Relaxed structures from a DFT study of CH2CH adsorbed on Mo/N-terminated β-Mo2N(001)

They can include metastable forms and reference structures, such as a clean host or a free molecule. Learned potentials proposed many of the starting structures, and made any amorphous part.

A slab (C2H3Mo72N36), relaxed in rev-vdW-DF2 with the first 72 atoms held:
113
Lattice="12.0037 0 0 -3.0009 9.0027 0 0 0 27.5" pbc="T T F"
Mo 1.511 1.5 6
Mo 7.512 1.5 6
Mo -1.49 4.501 6
Mo 4.511 4.501 6
Mo 1.51 7.502 6
Mo 7.512 7.502 6
N 0.01 0 6.094
N 6.012 0 6.094
N 3.011 3.001 6.094
N 9.013 3.001 6.094
N 0.01 6.002 6.094
N 6.012 6.002 6.094
Mo 4.511 1.5 6.189
Mo 10.513 1.5 6.189
Mo 1.511 4.501 6.189
Mo 7.512 4.501 6.189
Mo -1.49 7.502 6.189
Mo 4.511 7.502 6.189
Mo 3.011 0 7.997
Mo 9.013 0 7.997
Mo 0.01 3.001 7.997
Mo 6.012 3.001 7.997
Mo 3.011 6.002 7.997
Mo 9.013 6.002 7.997
N 1.511 1.5 8.091
N 7.512 1.5 8.091
N -1.49 4.501 8.091
N 4.511 4.501 8.091
N 1.51 7.502 8.091
N 7.512 7.502 8.091
Mo 0.01 0 8.185
Mo 6.012 0 8.185
Mo 3.011 3.001 8.185
Mo 9.013 3.001 8.185
Mo 0.01 6.002 8.185
Mo 6.012 6.002 8.185
Mo 4.511 1.5 9.993
Mo 10.513 1.5 9.993
Mo 1.511 4.501 9.993
Mo 7.512 4.501 9.993
Mo -1.49 7.502 9.993
Mo 4.511 7.502 9.993
N 3.011 0 10.088
N 9.013 0 10.088
N 0.01 3.001 10.088
N 6.012 3.001 10.088
N 3.011 6.002 10.088
N 9.013 6.002 10.088
Mo 1.511 1.5 10.182
Mo 7.512 1.5 10.182
Mo -1.49 4.501 10.182
Mo 4.511 4.501 10.182
Mo 1.51 7.502 10.182
Mo 7.512 7.502 10.182
Mo 0.01 0 11.99
Mo 6.012 0 11.99
Mo 3.011 3.001 11.99
Mo 9.013 3.001 11.99
Mo 0.01 6.002 11.99
Mo 6.012 6.002 11.99
N 4.511 1.5 12.084
N 10.513 1.5 12.084
N 1.511 4.501 12.084
N 7.512 4.501 12.084
N -1.49 7.502 12.084
N 4.511 7.502 12.084
Mo 3.011 0 12.178
Mo 9.013 0 12.178
Mo 0.01 3.001 12.178
Mo 6.012 3.001 12.178
Mo 3.011 6.002 12.178
Mo 9.013 6.002 12.178
N 3.017 2.988 14.05
N 11.997 0.008 14.052
N 9.017 3.005 14.05
Mo -1.498 4.521 14.135
Mo 4.508 4.494 14.149
N 0.006 6.013 14.068
N 6.005 5.996 14.055
N 3.023 8.99 14.061
Mo 1.525 1.508 14.159
Mo 7.523 1.487 14.158
Mo 10.449 1.451 14.234
Mo 1.516 4.507 14.237
Mo 1.495 7.495 14.18
Mo 7.491 7.52 14.153
Mo 4.508 1.477 14.253
Mo 7.513 4.5 14.26
Mo -1.494 7.525 14.252
Mo 4.548 7.525 14.259
Mo 0.022 0.004 16.046
Mo 2.999 0.007 16.005
Mo 9.007 0.001 15.992
Mo 6.028 2.977 15.975
Mo 8.988 2.987 16.045
Mo 2.963 5.91 16.046
Mo 8.996 6.023 15.978
Mo 6 0.008 16.055
Mo 0.06 3.101 16.06
Mo 2.989 3.089 16.092
Mo 0.083 5.96 16.106
Mo 6.065 6.019 16.052
N 1.515 1.501 16.298
N 7.514 1.478 16.343
N 4.612 4.502 16.264
N 10.408 4.534 16.256
N 1.516 7.529 16.328
N 7.516 7.547 16.343
C 0.743 4.415 17.566
C 2.19 4.455 17.729
H 2.704 3.535 18.176
H 2.658 5.298 18.304
H 0.05 4.721 18.381

A slab (C2H3Mo72N36), relaxed in rev-vdW-DF2 with the first 72 atoms held:
113
Lattice="12.0037 0 0 -3.0009 9.0027 0 0 0 27.5" pbc="T T F"
Mo 1.511 1.5 6
Mo 7.512 1.5 6
Mo -1.49 4.501 6
Mo 4.511 4.501 6
Mo 1.51 7.502 6
Mo 7.512 7.502 6
N 0.01 0 6.094
N 6.012 0 6.094
N 3.011 3.001 6.094
N 9.013 3.001 6.094
N 0.01 6.002 6.094
N 6.012 6.002 6.094
Mo 4.511 1.5 6.189
Mo 10.513 1.5 6.189
Mo 1.511 4.501 6.189
Mo 7.512 4.501 6.189
Mo -1.49 7.502 6.189
Mo 4.511 7.502 6.189
Mo 3.011 0 7.997
Mo 9.013 0 7.997
Mo 0.01 3.001 7.997
Mo 6.012 3.001 7.997
Mo 3.011 6.002 7.997
Mo 9.013 6.002 7.997
N 1.511 1.5 8.091
N 7.512 1.5 8.091
N -1.49 4.501 8.091
N 4.511 4.501 8.091
N 1.51 7.502 8.091
N 7.512 7.502 8.091
Mo 0.01 0 8.185
Mo 6.012 0 8.185
Mo 3.011 3.001 8.185
Mo 9.013 3.001 8.185
Mo 0.01 6.002 8.185
Mo 6.012 6.002 8.185
Mo 4.511 1.5 9.993
Mo 10.513 1.5 9.993
Mo 1.511 4.501 9.993
Mo 7.512 4.501 9.993
Mo -1.49 7.502 9.993
Mo 4.511 7.502 9.993
N 3.011 0 10.088
N 9.013 0 10.088
N 0.01 3.001 10.088
N 6.012 3.001 10.088
N 3.011 6.002 10.088
N 9.013 6.002 10.088
Mo 1.511 1.5 10.182
Mo 7.512 1.5 10.182
Mo -1.49 4.501 10.182
Mo 4.511 4.501 10.182
Mo 1.51 7.502 10.182
Mo 7.512 7.502 10.182
Mo 0.01 0 11.99
Mo 6.012 0 11.99
Mo 3.011 3.001 11.99
Mo 9.013 3.001 11.99
Mo 0.01 6.002 11.99
Mo 6.012 6.002 11.99
N 4.511 1.5 12.084
N 10.513 1.5 12.084
N 1.511 4.501 12.084
N 7.512 4.501 12.084
N -1.49 7.502 12.084
N 4.511 7.502 12.084
Mo 3.011 0 12.178
Mo 9.013 0 12.178
Mo 0.01 3.001 12.178
Mo 6.012 3.001 12.178
Mo 3.011 6.002 12.178
Mo 9.013 6.002 12.178
N 0.008 0.007 14.065
N 3.022 2.992 14.065
N 9.011 2.998 14.063
Mo 4.504 4.49 14.14
N 0.001 6.005 14.052
N 6.013 5.999 14.054
Mo 1.503 7.504 14.146
N 3.02 8.985 14.056
Mo 1.532 1.516 14.176
Mo 7.529 1.486 14.159
Mo -1.487 4.504 14.158
Mo 1.488 4.484 14.198
Mo 4.57 7.549 14.245
Mo 7.51 7.506 14.164
Mo 4.506 1.49 14.255
Mo 10.507 1.498 14.275
Mo 7.503 4.498 14.263
Mo -1.472 7.517 14.268
Mo 3.02 0.021 15.998
Mo 6.027 0.031 16.048
Mo -0.004 2.996 15.968
Mo 5.999 2.999 15.983
Mo 6.044 6.025 16.05
Mo 9.022 6.002 15.984
Mo 6.018 9 15.983
Mo 8.964 3.008 16.059
Mo 2.843 3.117 16.126
Mo 0.09 5.934 16.058
Mo 2.976 5.967 16.056
Mo -2.98 8.971 16.058
N 1.48 1.478 16.331
N 7.526 1.49 16.348
N 4.574 4.486 16.256
N 10.491 4.499 16.301
N 7.52 7.51 16.348
N 1.502 7.557 16.289
C 1.95 4.586 17.496
H 0.854 4.657 17.79
C 2.772 5.505 18.248
H 3.743 5.172 18.626
H 2.287 6.263 18.873

A slab (C2H3Mo72N36), relaxed in rev-vdW-DF2 with the first 72 atoms held:
113
Lattice="12.0037 0 0 -3.0009 9.0027 0 0 0 27.5" pbc="T T F"
Mo 1.511 1.5 6
Mo 7.512 1.5 6
Mo -1.49 4.501 6
Mo 4.511 4.501 6
Mo 1.51 7.502 6
Mo 7.512 7.502 6
N 0.01 0 6.094
N 6.012 0 6.094
N 3.011 3.001 6.094
N 9.013 3.001 6.094
N 0.01 6.002 6.094
N 6.012 6.002 6.094
Mo 4.511 1.5 6.189
Mo 10.513 1.5 6.189
Mo 1.511 4.501 6.189
Mo 7.512 4.501 6.189
Mo -1.49 7.502 6.189
Mo 4.511 7.502 6.189
Mo 3.011 0 7.997
Mo 9.013 0 7.997
Mo 0.01 3.001 7.997
Mo 6.012 3.001 7.997
Mo 3.011 6.002 7.997
Mo 9.013 6.002 7.997
N 1.511 1.5 8.091
N 7.512 1.5 8.091
N -1.49 4.501 8.091
N 4.511 4.501 8.091
N 1.51 7.502 8.091
N 7.512 7.502 8.091
Mo 0.01 0 8.185
Mo 6.012 0 8.185
Mo 3.011 3.001 8.185
Mo 9.013 3.001 8.185
Mo 0.01 6.002 8.185
Mo 6.012 6.002 8.185
Mo 4.511 1.5 9.993
Mo 10.513 1.5 9.993
Mo 1.511 4.501 9.993
Mo 7.512 4.501 9.993
Mo -1.49 7.502 9.993
Mo 4.511 7.502 9.993
N 3.011 0 10.088
N 9.013 0 10.088
N 0.01 3.001 10.088
N 6.012 3.001 10.088
N 3.011 6.002 10.088
N 9.013 6.002 10.088
Mo 1.511 1.5 10.182
Mo 7.512 1.5 10.182
Mo -1.49 4.501 10.182
Mo 4.511 4.501 10.182
Mo 1.51 7.502 10.182
Mo 7.512 7.502 10.182
Mo 0.01 0 11.99
Mo 6.012 0 11.99
Mo 3.011 3.001 11.99
Mo 9.013 3.001 11.99
Mo 0.01 6.002 11.99
Mo 6.012 6.002 11.99
N 4.511 1.5 12.084
N 10.513 1.5 12.084
N 1.511 4.501 12.084
N 7.512 4.501 12.084
N -1.49 7.502 12.084
N 4.511 7.502 12.084
Mo 3.011 0 12.178
Mo 9.013 0 12.178
Mo 0.01 3.001 12.178
Mo 6.012 3.001 12.178
Mo 3.011 6.002 12.178
Mo 9.013 6.002 12.178
N 3.018 2.991 14.044
N 0.008 0.004 14.067
N 9.009 3 14.063
Mo 4.5 4.491 14.124
N 0.005 6.004 14.054
N 6.01 6.001 14.051
N 3.016 8.99 14.06
Mo 1.54 1.517 14.177
Mo 7.525 1.485 14.161
Mo -1.491 4.499 14.159
Mo 1.489 4.489 14.225
Mo 1.513 7.5 14.155
Mo 7.513 7.502 14.165
Mo 4.505 1.498 14.257
Mo 10.513 1.507 14.273
Mo 7.497 4.497 14.261
Mo -1.478 7.521 14.267
Mo 4.547 7.532 14.252
Mo 3.012 0.014 15.999
Mo -0.016 2.99 15.962
Mo 6.005 2.992 15.978
Mo 0.02 6.003 16.046
Mo 6.046 6.037 16.048
Mo 9.013 6 15.98
Mo 6.017 8.999 15.98
Mo 6.017 0.03 16.051
Mo 8.969 3.017 16.059
Mo 2.885 3.116 16.141
Mo 2.968 5.952 16.066
Mo -2.981 8.995 16.062
N 4.587 4.492 16.229
N 1.493 1.5 16.334
N 7.527 1.488 16.345
N -1.502 4.503 16.315
N 1.499 7.54 16.306
N 7.531 7.518 16.347
C 2.17 4.449 17.667
H 1.09 4.462 17.96
C 2.928 5.486 18.296
H 3.97 5.302 18.57
H 2.419 6.208 18.946

A slab (C2H3Mo72N36), relaxed in rev-vdW-DF2 with the first 72 atoms held:
113
Lattice="12.0037 0 0 -3.0009 9.0027 0 0 0 27.5" pbc="T T F"
Mo 1.511 1.5 6
Mo 7.512 1.5 6
Mo -1.49 4.501 6
Mo 4.511 4.501 6
Mo 1.51 7.502 6
Mo 7.512 7.502 6
N 0.01 0 6.094
N 6.012 0 6.094
N 3.011 3.001 6.094
N 9.013 3.001 6.094
N 0.01 6.002 6.094
N 6.012 6.002 6.094
Mo 4.511 1.5 6.189
Mo 10.513 1.5 6.189
Mo 1.511 4.501 6.189
Mo 7.512 4.501 6.189
Mo -1.49 7.502 6.189
Mo 4.511 7.502 6.189
Mo 3.011 0 7.997
Mo 9.013 0 7.997
Mo 0.01 3.001 7.997
Mo 6.012 3.001 7.997
Mo 3.011 6.002 7.997
Mo 9.013 6.002 7.997
N 1.511 1.5 8.091
N 7.512 1.5 8.091
N -1.49 4.501 8.091
N 4.511 4.501 8.091
N 1.51 7.502 8.091
N 7.512 7.502 8.091
Mo 0.01 0 8.185
Mo 6.012 0 8.185
Mo 3.011 3.001 8.185
Mo 9.013 3.001 8.185
Mo 0.01 6.002 8.185
Mo 6.012 6.002 8.185
Mo 4.511 1.5 9.993
Mo 10.513 1.5 9.993
Mo 1.511 4.501 9.993
Mo 7.512 4.501 9.993
Mo -1.49 7.502 9.993
Mo 4.511 7.502 9.993
N 3.011 0 10.088
N 9.013 0 10.088
N 0.01 3.001 10.088
N 6.012 3.001 10.088
N 3.011 6.002 10.088
N 9.013 6.002 10.088
Mo 1.511 1.5 10.182
Mo 7.512 1.5 10.182
Mo -1.49 4.501 10.182
Mo 4.511 4.501 10.182
Mo 1.51 7.502 10.182
Mo 7.512 7.502 10.182
Mo 0.01 0 11.99
Mo 6.012 0 11.99
Mo 3.011 3.001 11.99
Mo 9.013 3.001 11.99
Mo 0.01 6.002 11.99
Mo 6.012 6.002 11.99
N 4.511 1.5 12.084
N 10.513 1.5 12.084
N 1.511 4.501 12.084
N 7.512 4.501 12.084
N -1.49 7.502 12.084
N 4.511 7.502 12.084
Mo 3.011 0 12.178
Mo 9.013 0 12.178
Mo 0.01 3.001 12.178
Mo 6.012 3.001 12.178
Mo 3.011 6.002 12.178
Mo 9.013 6.002 12.178
N 0.014 0.004 14.064
N 3 3.006 14.067
N 9.014 2.993 14.06
N -0.003 6.02 14.057
N 6.028 5.98 14.053
N 3.022 8.989 14.066
Mo 1.515 1.504 14.176
Mo 4.524 1.513 14.168
Mo 7.519 1.483 14.16
Mo -1.504 4.508 14.155
Mo 1.508 4.535 14.248
Mo 4.506 4.493 14.154
Mo 1.513 7.513 14.166
Mo 4.524 7.477 14.248
Mo 7.528 7.491 14.156
Mo 10.514 1.499 14.273
Mo 7.557 4.531 14.261
Mo -1.526 7.478 14.263
Mo 0.017 3.021 15.994
Mo 3.014 5.985 15.999
Mo 6.013 6.028 16.047
Mo 9.016 6.005 15.989
Mo 5.996 8.988 15.995
Mo 3.111 0.107 16.079
Mo 5.899 0.087 16.061
Mo 3.103 2.896 16.063
Mo 5.941 2.917 16.08
Mo 9.036 3.005 16.056
Mo 0.009 5.983 16.052
Mo 8.992 8.998 16.061
N 1.441 1.52 16.325
N 7.568 1.48 16.308
N -1.503 4.514 16.347
N 4.516 4.54 16.305
N 1.515 7.442 16.319
N 7.52 7.49 16.347
C 4.475 1.463 17.226
H 3.684 0.679 17.82
C 5.301 2.286 18.132
H 6.082 1.782 18.719
H 4.8 3.072 18.716

A slab (C2H3Mo72N36), relaxed in rev-vdW-DF2 with the first 72 atoms held:
113
Lattice="12.0037 0 0 -3.0009 9.0027 0 0 0 27.5" pbc="T T F"
Mo 1.511 1.5 6
Mo 7.512 1.5 6
Mo -1.49 4.501 6
Mo 4.511 4.501 6
Mo 1.51 7.502 6
Mo 7.512 7.502 6
N 0.01 0 6.094
N 6.012 0 6.094
N 3.011 3.001 6.094
N 9.013 3.001 6.094
N 0.01 6.002 6.094
N 6.012 6.002 6.094
Mo 4.511 1.5 6.189
Mo 10.513 1.5 6.189
Mo 1.511 4.501 6.189
Mo 7.512 4.501 6.189
Mo -1.49 7.502 6.189
Mo 4.511 7.502 6.189
Mo 3.011 0 7.997
Mo 9.013 0 7.997
Mo 0.01 3.001 7.997
Mo 6.012 3.001 7.997
Mo 3.011 6.002 7.997
Mo 9.013 6.002 7.997
N 1.511 1.5 8.091
N 7.512 1.5 8.091
N -1.49 4.501 8.091
N 4.511 4.501 8.091
N 1.51 7.502 8.091
N 7.512 7.502 8.091
Mo 0.01 0 8.185
Mo 6.012 0 8.185
Mo 3.011 3.001 8.185
Mo 9.013 3.001 8.185
Mo 0.01 6.002 8.185
Mo 6.012 6.002 8.185
Mo 4.511 1.5 9.993
Mo 10.513 1.5 9.993
Mo 1.511 4.501 9.993
Mo 7.512 4.501 9.993
Mo -1.49 7.502 9.993
Mo 4.511 7.502 9.993
N 3.011 0 10.088
N 9.013 0 10.088
N 0.01 3.001 10.088
N 6.012 3.001 10.088
N 3.011 6.002 10.088
N 9.013 6.002 10.088
Mo 1.511 1.5 10.182
Mo 7.512 1.5 10.182
Mo -1.49 4.501 10.182
Mo 4.511 4.501 10.182
Mo 1.51 7.502 10.182
Mo 7.512 7.502 10.182
Mo 0.01 0 11.99
Mo 6.012 0 11.99
Mo 3.011 3.001 11.99
Mo 9.013 3.001 11.99
Mo 0.01 6.002 11.99
Mo 6.012 6.002 11.99
N 4.511 1.5 12.084
N 10.513 1.5 12.084
N 1.511 4.501 12.084
N 7.512 4.501 12.084
N -1.49 7.502 12.084
N 4.511 7.502 12.084
Mo 3.011 0 12.178
Mo 9.013 0 12.178
Mo 0.01 3.001 12.178
Mo 6.012 3.001 12.178
Mo 3.011 6.002 12.178
Mo 9.013 6.002 12.178
N 6.016 0.001 14.028
N 0.003 0.003 14.062
N 3.004 3.006 14.052
N 9.012 2.998 14.072
N 0.002 6.006 14.051
N 6.013 6.002 14.061
Mo 1.514 7.51 14.084
Mo 1.511 1.493 14.156
Mo 4.508 1.502 14.246
Mo 7.504 1.46 14.192
Mo -1.483 4.504 14.168
Mo 4.521 4.498 14.158
Mo -1.536 7.465 14.243
Mo 7.518 7.496 14.167
Mo 10.504 1.502 14.271
Mo 1.512 4.505 14.266
Mo 7.516 4.505 14.27
Mo 4.502 7.514 14.272
Mo 9.025 -0.001 15.997
Mo 0.015 2.996 15.989
Mo 2.988 3.032 16.04
Mo 6.022 3.014 15.965
Mo 3.023 6.001 15.963
Mo 9.016 6.003 15.986
Mo 0.011 0.006 16.057
Mo 3.116 0.052 16.076
Mo 9.009 3.005 16.067
Mo -0.041 5.978 16.05
Mo 5.991 6.026 16.052
Mo 5.934 0.118 16.156
N 1.525 7.423 16.169
N 1.507 1.511 16.323
N 4.528 4.487 16.329
N 7.518 7.497 16.339
N 7.531 1.508 16.352
N 10.494 4.484 16.352
C 4.284 0.616 17.759
H 4.194 1.665 18.113
C 2.356 8.921 18.386
H 2.287 7.841 18.546
H 5.975 0.439 19.127
